Relaxed structures from a DFT study of an N dangling bond (backed by two Ga and one Al) near the interface of SiO2 on the polar faces of Al0.25Ga0.75N

They can include metastable forms and reference structures, such as a clean host or a free molecule. Learned potentials proposed many of the starting structures, and made any amorphous part.

A reaction's end (Al20Ga59H7N75O73Si33, charge +1), relaxed in r2SCAN:
267
Lattice="11.4786 0 0 -0.4415 11.4701 0 0.8757 -0.6175 24.9292" pbc="T T T"
N 2.295 8.835 0.45
N 8.493 7.172 0.488
N 4.626 11.058 0.591
N 9.395 4.15 0.697
N 6.236 4.891 0.75
N 3.29 5.711 0.726
N 0.157 6.443 0.713
N 5.42 7.928 0.689
N 7.784 10.318 0.846
N 1.887 0.405 0.884
N 10.365 1.119 0.946
N 7.223 1.899 0.874
N 10.755 9.56 0.853
N 4.132 2.692 0.955
N 1.018 3.391 1.079
Ga 10.287 7.71 1.232
Ga 4.093 9.295 1.216
Ga 3.75 0.842 1.313
Ga 11.15 4.693 1.317
Ga 8.025 5.407 1.253
Ga 1.919 7.029 1.267
Ga 7.218 8.509 1.305
Al 1.053 10.057 1.289
Ga 6.794 0.077 1.351
Ga 9.011 2.385 1.41
Ga 2.781 3.968 1.42
Al 5.017 6.172 1.378
Al 9.481 10.842 1.445
Al 0.59 1.635 1.459
Ga 5.909 3.168 1.5
N 8.035 5.449 3.247
N 10.277 7.722 3.216
N 4.11 9.225 3.224
N 1.105 9.979 3.208
N 6.779 0.084 3.306
N 3.731 0.851 3.293
N 11.17 4.694 3.311
N 5.01 6.219 3.28
N 1.976 7.013 3.26
N 7.163 8.482 3.259
N 9.444 10.789 3.32
N 0.622 1.627 3.353
N 8.976 2.401 3.36
N 5.915 3.203 3.415
N 2.824 3.994 3.383
Ga 1.962 0.315 3.881
Ga 10.315 1.114 3.937
Ga 4.133 2.647 3.949
Ga 1.04 3.429 3.936
Ga 9.381 4.207 3.922
Al 6.319 4.976 3.922
Al 3.27 5.755 3.91
Ga 0.171 6.495 3.874
Ga 8.517 7.223 3.894
Al 5.428 7.988 3.866
Al 2.389 8.76 3.886
Ga 10.786 9.5 3.868
Ga 7.661 10.267 3.92
Ga 4.579 11.015 3.92
Ga 7.208 1.868 3.969
N 1.944 0.342 5.833
N 6.331 4.975 5.819
N 3.239 5.759 5.816
N 5.42 8.029 5.782
N 2.411 8.742 5.815
N 10.782 9.514 5.819
N 10.326 1.113 5.877
N 7.199 1.84 5.908
N 4.122 2.651 5.892
N 1.002 3.446 5.88
N 9.45 4.215 5.876
N 0.192 6.454 5.854
N 8.53 7.249 5.852
N 7.63 10.31 5.88
N 4.605 11.009 5.889
Al 1.936 6.988 6.423
Al 6.771 0.087 6.488
Ga 3.709 0.841 6.483
Ga 0.625 1.626 6.477
Ga 8.985 2.398 6.458
Ga 5.906 3.19 6.491
Ga 2.789 3.962 6.457
Al 11.194 4.7 6.451
Ga 8.083 5.47 6.516
Ga 5.018 6.251 6.505
Ga 10.308 7.746 6.463
Ga 7.18 8.508 6.5
Al 4.148 9.257 6.457
Ga 1.063 10.03 6.463
Ga 9.437 10.775 6.454
N 11.193 4.671 8.342
N 1.938 6.964 8.327
N 6.77 0.109 8.386
N 3.682 0.889 8.438
N 0.66 1.581 8.424
N 8.989 2.388 8.382
N 5.874 3.229 8.446
N 2.819 3.922 8.395
N 10.288 7.775 8.414
N 4.187 9.234 8.372
N 1.077 10.097 8.43
N 9.45 10.769 8.394
N 8.045 5.447 8.471
N 5.068 6.249 8.502
N 7.143 8.483 8.468
Al 4.126 2.678 8.944
Ga 0.131 6.469 8.945
Ga 2.391 8.763 8.93
Ga 10.321 1.103 8.982
Ga 7.213 1.909 9.029
Ga 1.043 3.394 9.039
Ga 9.426 4.171 9.02
Ga 3.283 5.688 9.035
Ga 7.668 10.284 9.01
Ga 4.57 11.045 9.036
Al 1.97 0.371 9.06
Al 6.326 4.953 9.135
Ga 8.524 7.244 9.103
Ga 10.791 9.541 9.087
Al 5.43 8.011 9.157
N 4.095 2.731 10.782
N 10.311 1.12 10.885
N 9.443 4.105 10.932
N 0.164 6.493 10.871
N 2.372 8.688 10.865
N 7.706 10.292 10.927
N 2.005 0.394 11.008
N 7.265 1.918 10.979
N 1.001 3.311 10.987
N 3.211 5.722 11.023
N 4.543 11.027 11.023
N 6.324 4.933 11.096
N 8.546 7.246 11.05
N 10.841 9.581 11.095
Al 1.887 6.957 11.204
N 5.353 8.081 11.15
Ga 6.803 0.113 11.528
Ga 3.819 1.007 11.533
Ga 11.208 4.674 11.523
Al 0.563 1.538 11.57
Al 9.03 2.369 11.564
Ga 5.829 3.083 11.585
Ga 2.76 3.894 11.649
Ga 1.199 10.059 11.606
Ga 9.442 10.834 11.563
Ga 8.163 5.408 11.659
Ga 10.339 7.74 11.732
Ga 7.223 8.544 11.694
Al 3.954 9.34 11.666
Ga 4.984 6.217 11.806
O 5.067 1.961 13.027
O 2.666 9.775 13.109
O 11.722 0.945 13.184
H 2.797 3.775 13.173
O 6.956 -0.061 13.297
O 9.324 2.134 13.254
O 11.398 5.149 13.258
H 10.532 7.844 13.259
O 8.705 5.234 13.369
O 7.538 8.914 13.461
O 4.994 6.022 13.627
O 9.096 11.035 13.74
Si 10.307 1.08 13.97
Si 7.507 10.408 14.053
Si 10.094 5.232 14.191
Si 5.203 2.266 14.642
O 3.269 7.696 14.567
O 6.385 3.405 14.749
Si 3.005 9.28 14.678
O 4.404 10.033 14.898
Si 4.133 6.361 14.951
O 3.729 2.722 15.129
O 10.165 4.002 15.223
O 2.988 5.233 15.231
O 10.094 6.559 15.155
O 10.633 1.457 15.503
O 5.603 1.011 15.562
O 6.92 10.475 15.57
O 1.156 3.236 15.686
Si 2.69 3.751 15.821
O 1.899 9.538 15.824
O 7.753 5.594 15.861
Si 5.369 10.91 15.859
Si 11.072 2.952 16.021
Si 7.119 4.079 16.045
O 5.027 6.605 16.32
Si 8.943 6.674 16.275
O 8.641 8.272 16.505
O 10.929 9.654 16.641
O 8.131 3.016 16.724
O 5.912 4.288 17.112
Si 0.974 9.389 17.168
Si 9.479 9.395 17.345
O 4.866 10.558 17.345
O 2.986 3.784 17.387
O 10.615 3.066 17.581
Si 5.579 5.782 17.646
O 8.624 10.75 17.62
O 9.463 6.176 17.727
O 1.077 7.929 17.909
Si 9.053 2.971 18.071
O 1.444 10.53 18.241
O 6.915 6.297 18.461
Si 3.134 4.613 18.746
O 4.386 5.646 18.717
O 9.877 8.908 18.843
Si 5.366 -0.461 18.899
Si 8.471 0.038 18.95
O 8.864 1.592 18.867
Si 8.419 5.787 18.909
O 1.826 5.538 18.965
O 6.897 -0.082 19.148
O 4.489 0.894 19.109
O 8.553 4.173 19.052
Si 1.379 7.061 19.274
Si 1.684 -0.372 19.763
O 3.402 3.437 19.809
O 4.445 9.731 19.796
O 2.1 1.178 19.96
O 2.599 7.81 20.024
Si 3.583 1.855 20.071
H 11.489 3.471 20.079
Si 9.951 9.84 20.18
O 11.188 10.871 20.179
O 8.894 6.503 20.273
O 11.571 6.886 20.264
O 8.654 10.783 20.261
Si 3.262 9.108 20.721
H 11.421 3.512 20.818
O 2.14 10.27 20.823
Si 10.179 7.124 21.044
O 10.04 8.718 21.321
O 4.331 1.883 21.503
O 5.816 -0.25 22.074
O 3.636 8.666 22.25
Si 5.247 1.155 22.587
O 10.097 6.453 22.552
O 5.343 4.162 23.24
O 6.15 8.635 23.161
O 11.468 4.287 23.298
O 2.753 4.714 23.334
O 1.539 7.319 23.259
O 6.443 1.932 23.374
O 10.194 1.909 23.397
O 8.779 4.098 23.388
O 7.402 6.249 23.399
O 4.69 6.596 23.541
Ga 6.026 10.373 23.523
O 8.211 -0.561 23.574
O 1.559 0.912 23.56
O 8.739 8.329 23.571
Si 2.686 8.389 23.552
O 10.35 10.351 23.627
O 4.149 0.625 23.736
Ga 7.021 3.719 23.726
Ga 1.191 5.569 23.676
Si 8.961 6.741 23.671
O 1.991 9.873 23.683
Si 10.207 3.456 23.804
Si 4.203 5.068 23.848
Si 6.154 7.233 23.838
Ga 11.289 0.596 23.888
Si 8.874 9.856 24
Si 2.726 -0.05 24.054
H 8.068 1.253 24.777
H 11.576 9.039 24.761
H 5.094 2.118 24.869

A reaction's end (Al20Ga59H7N75O73Si33, charge +1), relaxed in HSE06:
267
Lattice="11.4786 0 0 -0.4415 11.4701 0 0.8757 -0.6175 24.9292" pbc="T T T"
N 2.293 8.839 0.431
N 8.491 7.176 0.489
N 4.621 11.062 0.58
N 9.401 4.158 0.66
N 6.225 4.888 0.713
N 3.259 5.705 0.668
N 0.144 6.444 0.681
N 5.415 7.928 0.673
N 1.022 3.386 0.848
N 10.75 9.559 0.845
N 7.778 10.317 0.842
N 1.875 0.41 0.866
N 10.366 1.13 0.924
N 7.221 1.903 0.862
N 4.128 2.689 0.943
Ga 8.019 5.402 1.245
Ga 4.093 9.304 1.216
Ga 3.741 0.84 1.318
Ga 11.143 4.688 1.345
Ga 1.903 7.051 1.263
Ga 10.272 7.722 1.259
Ga 7.213 8.513 1.313
Al 1.044 10.066 1.288
Ga 6.789 0.083 1.354
Ga 9.007 2.389 1.405
Ga 2.778 3.948 1.427
Al 5.014 6.171 1.366
Al 9.478 10.853 1.441
Al 0.583 1.643 1.469
Ga 5.903 3.165 1.495
N 8.025 5.447 3.224
N 1.964 7.011 3.23
N 10.268 7.717 3.213
N 4.1 9.225 3.207
N 1.096 9.98 3.195
N 6.768 0.088 3.296
N 3.721 0.853 3.281
N 0.62 1.641 3.322
N 8.969 2.407 3.34
N 2.8 3.999 3.345
N 11.162 4.693 3.274
N 4.993 6.214 3.254
N 7.151 8.481 3.25
N 9.437 10.793 3.307
N 5.903 3.206 3.4
Ga 1.946 0.326 3.881
Ga 10.316 1.123 3.932
Ga 4.118 2.654 3.946
Ga 1.022 3.435 3.947
Ga 9.382 4.209 3.925
Al 6.311 4.974 3.917
Al 3.253 5.747 3.906
Ga 0.157 6.479 3.882
Ga 8.502 7.218 3.896
Al 5.414 7.987 3.862
Al 2.378 8.759 3.879
Ga 10.776 9.503 3.866
Ga 7.652 10.273 3.918
Ga 4.569 11.02 3.919
Ga 7.204 1.873 3.966
N 1.933 0.338 5.818
N 6.318 4.974 5.806
N 3.226 5.756 5.8
N 0.181 6.451 5.841
N 8.516 7.244 5.839
N 5.408 8.023 5.766
N 2.398 8.735 5.798
N 10.768 9.511 5.805
N 10.311 1.112 5.858
N 7.184 1.84 5.895
N 4.107 2.65 5.877
N 0.989 3.445 5.869
N 9.435 4.216 5.863
N 7.616 10.307 5.866
N 4.591 11.006 5.876
Al 1.923 6.981 6.421
Al 4.137 9.251 6.446
Ga 9.424 10.78 6.446
Al 6.759 0.086 6.481
Ga 3.693 0.84 6.478
Ga 0.61 1.621 6.469
Ga 8.975 2.397 6.456
Ga 5.89 3.188 6.488
Ga 2.775 3.959 6.455
Al 11.177 4.695 6.453
Ga 8.071 5.463 6.516
Ga 5.005 6.247 6.501
Ga 10.295 7.742 6.457
Ga 7.167 8.505 6.495
Ga 1.05 10.029 6.452
N 11.177 4.665 8.331
N 1.926 6.959 8.318
N 6.754 0.106 8.372
N 3.668 0.884 8.427
N 0.643 1.577 8.406
N 8.972 2.384 8.369
N 5.86 3.227 8.437
N 2.806 3.919 8.385
N 10.27 7.767 8.397
N 4.173 9.228 8.356
N 1.06 10.09 8.411
N 9.432 10.766 8.376
N 8.029 5.441 8.462
N 5.055 6.244 8.488
N 7.128 8.479 8.454
Al 4.112 2.676 8.94
Ga 0.113 6.461 8.935
Ga 2.378 8.758 8.911
Al 1.948 0.367 9.033
Ga 10.303 1.1 8.967
Ga 7.203 1.907 9.02
Ga 1.027 3.39 9.033
Ga 9.41 4.164 9.017
Ga 3.272 5.683 9.032
Ga 7.652 10.281 8.997
Ga 4.558 11.037 9.02
Al 6.315 4.95 9.138
Ga 8.507 7.236 9.102
Al 5.417 8.005 9.149
Ga 10.767 9.534 9.067
N 4.082 2.721 10.777
N 2.353 8.687 10.845
N 10.295 1.114 10.866
N 9.429 4.104 10.926
N 0.15 6.486 10.855
N 7.688 10.29 10.911
N 1.982 0.381 10.982
N 7.251 1.911 10.964
N 0.989 3.307 10.975
N 3.199 5.722 11.012
N 8.529 7.239 11.039
N 4.526 11.017 11.006
N 6.311 4.931 11.098
N 5.339 8.074 11.138
N 10.815 9.575 11.061
Al 1.869 6.951 11.174
Ga 6.788 0.111 11.515
Ga 3.791 0.989 11.467
Al 0.542 1.538 11.544
Al 9.019 2.366 11.545
Ga 11.193 4.67 11.519
Ga 1.16 10.044 11.534
Ga 9.425 10.831 11.537
Ga 5.819 3.08 11.579
Ga 2.743 3.89 11.65
Ga 8.159 5.405 11.668
Ga 10.324 7.734 11.732
Ga 7.214 8.54 11.677
Al 3.938 9.328 11.661
Ga 4.969 6.215 11.805
O 5.099 2.015 13.038
O 2.728 9.687 13.117
O 11.715 0.944 13.156
O 9.319 2.135 13.234
H 2.798 3.787 13.175
H 10.538 7.849 13.25
O 6.931 -0.083 13.282
O 11.389 5.149 13.251
O 8.705 5.261 13.382
O 7.535 8.915 13.441
O 4.967 6.058 13.635
O 9.084 11.043 13.704
Si 10.303 1.082 13.939
Si 7.504 10.407 14.025
Si 10.094 5.236 14.191
Si 5.231 2.282 14.648
O 3.292 7.69 14.728
Si 3.027 9.269 14.706
O 6.399 3.425 14.803
Si 4.161 6.347 14.999
O 4.397 10.055 14.958
O 3.755 2.703 15.161
O 10.186 3.995 15.219
O 10.107 6.54 15.189
O 3.029 5.211 15.29
O 10.645 1.453 15.472
O 5.648 1.025 15.557
O 6.943 10.477 15.552
O 1.181 3.221 15.698
Si 2.714 3.725 15.844
O 1.877 9.561 15.811
O 7.779 5.566 15.932
Si 5.404 10.931 15.861
Si 11.091 2.94 16.002
Si 7.15 4.053 16.099
Si 8.969 6.65 16.311
O 5.088 6.543 16.359
O 8.646 8.243 16.546
O 10.915 9.652 16.667
O 8.169 2.985 16.757
O 5.968 4.238 17.197
Si 0.97 9.404 17.156
O 2.995 3.739 17.422
Si 9.471 9.375 17.371
O 4.943 10.611 17.37
O 10.656 3.038 17.571
Si 5.625 5.737 17.692
O 8.601 10.716 17.662
O 9.491 6.173 17.771
O 1.092 7.955 17.926
Si 9.109 2.945 18.085
O 1.436 10.551 18.228
O 6.946 6.251 18.538
Si 3.139 4.606 18.749
O 4.413 5.606 18.749
Si 5.403 -0.425 18.918
O 8.932 1.571 18.895
Si 8.462 5.753 18.946
O 9.885 8.895 18.869
Si 8.491 0.033 18.988
O 1.848 5.553 18.967
O 4.51 0.924 19.136
O 8.626 4.143 19.081
O 6.918 -0.032 19.224
Si 1.409 7.079 19.271
Si 1.686 -0.374 19.75
O 4.464 9.758 19.795
O 3.344 3.458 19.877
O 2.103 1.176 19.963
O 2.641 7.811 20.02
Si 3.576 1.861 20.077
Si 9.966 9.83 20.194
O 11.198 10.863 20.187
O 8.951 6.455 20.322
O 11.623 6.886 20.296
O 8.67 10.767 20.295
Si 3.286 9.122 20.707
O 2.148 10.264 20.798
Si 10.224 7.121 21.06
O 10.072 8.707 21.335
O 4.3 1.913 21.528
O 5.792 -0.241 22.085
O 3.652 8.688 22.243
H 2.803 4.197 22.413
Si 5.235 1.16 22.59
O 10.167 6.475 22.604
O 5.358 4.188 23.173
O 2.787 4.721 23.229
O 1.625 7.283 23.201
O 6.157 8.648 23.151
O 11.531 4.228 23.252
O 6.424 1.949 23.367
O 10.222 1.91 23.359
O 8.802 4.101 23.358
O 7.418 6.258 23.387
O 1.555 0.891 23.512
O 4.705 6.619 23.514
Si 2.713 8.403 23.546
Ga 6.029 10.386 23.52
O 8.214 -0.558 23.575
O 8.731 8.331 23.562
O 10.344 10.337 23.634
O 4.126 0.645 23.734
Ga 7.04 3.704 23.705
Ga 1.021 5.664 23.689
Si 8.972 6.753 23.682
O 1.985 9.864 23.67
Si 10.219 3.445 23.78
Si 6.183 7.255 23.83
Ga 11.286 0.579 23.877
Si 4.294 5.103 23.854
Si 2.715 -0.058 24.041
Si 8.868 9.856 24.006
H 8.063 1.245 24.769
H 1.898 2.697 24.758
H 11.56 9.051 24.757
H 5.105 2.096 24.861

A reaction's end (Al20Ga59H7N75O73Si33, charge +1), relaxed in HSE06:
267
Lattice="11.4786 0 0 -0.4415 11.4701 0 0.8757 -0.6175 24.9292" pbc="T T T"
N 8.495 7.177 0.491
N 2.298 8.842 0.455
N 4.628 11.062 0.601
N 9.389 4.152 0.703
N 3.289 5.715 0.731
N 0.159 6.452 0.718
N 5.421 7.932 0.699
N 6.232 4.892 0.753
N 1.901 0.402 0.906
N 7.219 1.902 0.882
N 10.759 9.566 0.861
N 7.784 10.316 0.858
N 10.353 1.122 0.959
N 4.13 2.691 0.964
N 1.011 3.4 1.131
Ga 10.287 7.719 1.237
Ga 4.096 9.3 1.221
Ga 3.761 0.841 1.333
Ga 11.123 4.72 1.314
Ga 8.016 5.414 1.25
Ga 1.923 7.038 1.269
Ga 7.218 8.508 1.31
Al 1.058 10.055 1.301
Ga 6.796 0.078 1.358
Ga 9.002 2.387 1.419
Ga 2.811 3.981 1.437
Al 5.019 6.177 1.381
Al 0.58 1.607 1.457
Ga 5.909 3.172 1.506
Al 9.479 10.842 1.452
N 8.038 5.451 3.243
N 10.279 7.72 3.217
N 4.112 9.227 3.225
N 1.107 9.979 3.215
N 6.78 0.086 3.31
N 3.738 0.854 3.303
N 0.627 1.637 3.347
N 11.182 4.687 3.306
N 5.011 6.221 3.282
N 1.979 7.016 3.259
N 7.165 8.482 3.26
N 9.447 10.789 3.324
N 8.975 2.403 3.363
N 5.916 3.206 3.418
N 2.823 3.997 3.388
Ga 1.969 0.314 3.883
Ga 10.313 1.115 3.935
Ga 9.375 4.205 3.923
Al 6.322 4.978 3.924
Al 3.274 5.763 3.917
Ga 0.178 6.502 3.875
Ga 8.517 7.223 3.898
Al 5.43 7.99 3.869
Al 2.395 8.761 3.891
Ga 10.787 9.499 3.872
Ga 7.661 10.268 3.922
Ga 4.585 11.014 3.927
Ga 7.207 1.867 3.974
Ga 4.141 2.647 3.959
Ga 1.046 3.428 3.954
N 1.944 0.344 5.828
N 6.334 4.976 5.817
N 3.241 5.758 5.815
N 0.194 6.452 5.847
N 8.531 7.249 5.849
N 5.423 8.029 5.779
N 2.412 8.742 5.814
N 10.783 9.512 5.816
N 10.329 1.113 5.87
N 7.2 1.841 5.907
N 4.122 2.652 5.894
N 1.005 3.445 5.882
N 9.454 4.217 5.869
N 7.631 10.31 5.878
N 4.606 11.01 5.889
Al 1.938 6.987 6.424
Al 6.773 0.087 6.489
Ga 3.709 0.841 6.484
Ga 0.626 1.623 6.48
Ga 8.988 2.396 6.457
Ga 5.908 3.192 6.492
Ga 2.791 3.963 6.462
Al 11.196 4.699 6.453
Ga 8.084 5.471 6.516
Ga 5.022 6.252 6.504
Ga 10.308 7.746 6.463
Ga 7.18 8.509 6.5
Al 4.151 9.256 6.456
Ga 1.063 10.031 6.461
Ga 9.438 10.775 6.452
N 11.193 4.67 8.336
N 1.938 6.963 8.323
N 6.77 0.109 8.381
N 3.681 0.888 8.434
N 0.659 1.58 8.419
N 8.989 2.387 8.373
N 5.874 3.23 8.441
N 2.818 3.922 8.392
N 10.288 7.773 8.408
N 4.187 9.234 8.366
N 1.076 10.097 8.423
N 9.45 10.768 8.386
N 8.046 5.445 8.465
N 5.069 6.249 8.493
N 7.143 8.483 8.461
Al 4.125 2.678 8.94
Ga 0.129 6.466 8.939
Ga 2.392 8.764 8.92
Ga 10.319 1.101 8.976
Ga 7.215 1.91 9.023
Ga 1.042 3.393 9.037
Ga 9.425 4.168 9.016
Ga 3.286 5.688 9.031
Ga 7.668 10.284 9.004
Ga 4.57 11.043 9.029
Al 1.968 0.371 9.056
Al 6.327 4.954 9.136
Ga 8.522 7.242 9.101
Ga 10.789 9.541 9.083
Al 5.431 8.011 9.152
N 4.094 2.729 10.774
N 10.308 1.116 10.873
N 9.441 4.106 10.921
N 0.164 6.49 10.86
N 2.368 8.689 10.852
N 7.706 10.293 10.917
N 2.004 0.391 11.001
N 7.262 1.917 10.968
N 0.997 3.311 10.98
N 3.21 5.725 11.01
N 8.543 7.244 11.041
N 4.539 11.026 11.012
N 6.32 4.933 11.092
N 5.352 8.081 11.139
N 10.84 9.582 11.084
Al 1.885 6.956 11.181
Ga 6.803 0.113 11.515
Ga 3.816 1.005 11.513
Al 9.031 2.369 11.547
Ga 11.202 4.673 11.521
Al 0.557 1.537 11.555
Ga 5.828 3.083 11.576
Ga 2.756 3.894 11.637
Ga 1.194 10.055 11.589
Ga 9.44 10.834 11.558
Ga 8.165 5.405 11.658
Ga 10.338 7.737 11.722
Ga 7.224 8.545 11.682
Al 3.951 9.337 11.654
Ga 4.981 6.219 11.799
O 5.065 1.981 13.023
O 2.677 9.743 13.103
O 11.716 0.935 13.163
O 9.328 2.136 13.234
H 2.801 3.78 13.164
O 6.941 -0.067 13.282
O 11.381 5.159 13.25
H 10.539 7.844 13.252
O 8.696 5.242 13.367
O 7.535 8.922 13.445
O 4.977 6.047 13.62
O 9.084 11.043 13.712
Si 10.304 1.082 13.947
Si 7.498 10.412 14.034
Si 10.08 5.236 14.185
Si 5.195 2.269 14.639
O 3.263 7.693 14.612
Si 3 9.273 14.682
O 6.37 3.409 14.765
O 4.387 10.037 14.916
Si 4.13 6.356 14.956
O 3.721 2.712 15.133
O 10.168 4.002 15.214
O 2.991 5.221 15.22
O 10.08 6.555 15.158
O 5.598 1.009 15.548
O 10.634 1.457 15.477
O 6.917 10.479 15.551
O 1.154 3.23 15.684
Si 2.684 3.747 15.816
O 1.88 9.539 15.814
O 7.744 5.587 15.876
Si 5.37 10.913 15.853
Si 11.068 2.949 16.006
Si 7.112 4.074 16.056
O 5.029 6.577 16.324
Si 8.935 6.664 16.279
O 8.635 8.26 16.519
O 10.92 9.642 16.647
O 8.131 3.013 16.722
O 5.919 4.273 17.135
Si 0.967 9.384 17.162
O 4.894 10.57 17.348
O 2.973 3.795 17.381
Si 9.472 9.383 17.35
O 10.611 3.048 17.567
O 8.613 10.734 17.627
Si 5.58 5.767 17.654
O 9.455 6.167 17.729
O 1.083 7.931 17.915
Si 9.054 2.962 18.063
O 1.433 10.53 18.231
O 6.911 6.281 18.476
Si 3.131 4.608 18.744
O 4.384 5.636 18.722
O 9.877 8.907 18.849
Si 5.378 -0.468 18.905
O 8.856 1.584 18.856
Si 8.417 5.773 18.909
Si 8.473 0.031 18.954
O 1.827 5.535 18.979
O 4.502 0.885 19.118
O 8.562 4.161 19.051
O 6.905 -0.1 19.179
Si 1.381 7.058 19.276
Si 1.689 -0.381 19.753
O 3.4 3.423 19.797
O 4.445 9.722 19.792
O 2.114 1.163 19.962
O 2.603 7.8 20.027
Si 3.593 1.847 20.069
H 11.535 3.287 20.107
Si 9.956 9.84 20.179
O 11.198 10.861 20.184
O 8.898 6.49 20.271
O 11.572 6.891 20.267
O 8.671 10.794 20.264
Si 3.264 9.099 20.715
H 11.452 3.432 20.833
O 2.141 10.255 20.807
Si 10.175 7.125 21.037
O 10.033 8.715 21.318
O 4.338 1.889 21.502
O 5.799 -0.244 22.101
O 3.627 8.665 22.25
Si 5.245 1.166 22.596
O 10.088 6.461 22.551
O 5.35 4.197 23.237
O 6.149 8.643 23.183
O 11.465 4.302 23.323
O 1.537 7.337 23.282
O 6.431 1.946 23.388
O 10.204 1.923 23.402
O 8.776 4.105 23.406
O 2.755 4.725 23.355
O 7.401 6.261 23.409
Ga 6.032 10.382 23.528
O 8.216 -0.557 23.599
O 4.684 6.616 23.564
O 8.739 8.335 23.582
Si 2.688 8.402 23.558
O 4.139 0.656 23.749
O 1.557 0.944 23.665
Ga 7.013 3.719 23.724
Ga 1.195 5.585 23.675
Si 8.958 6.748 23.673
O 2.004 9.893 23.691
O 10.35 10.354 23.651
Si 10.203 3.467 23.809
Si 6.155 7.239 23.85
Ga 11.276 0.599 23.901
Si 4.208 5.084 23.851
Si 8.875 9.857 24.017
Si 2.736 -0.038 24.081
H 8.06 1.253 24.787
H 11.583 9.052 24.771
H 5.098 2.107 24.879
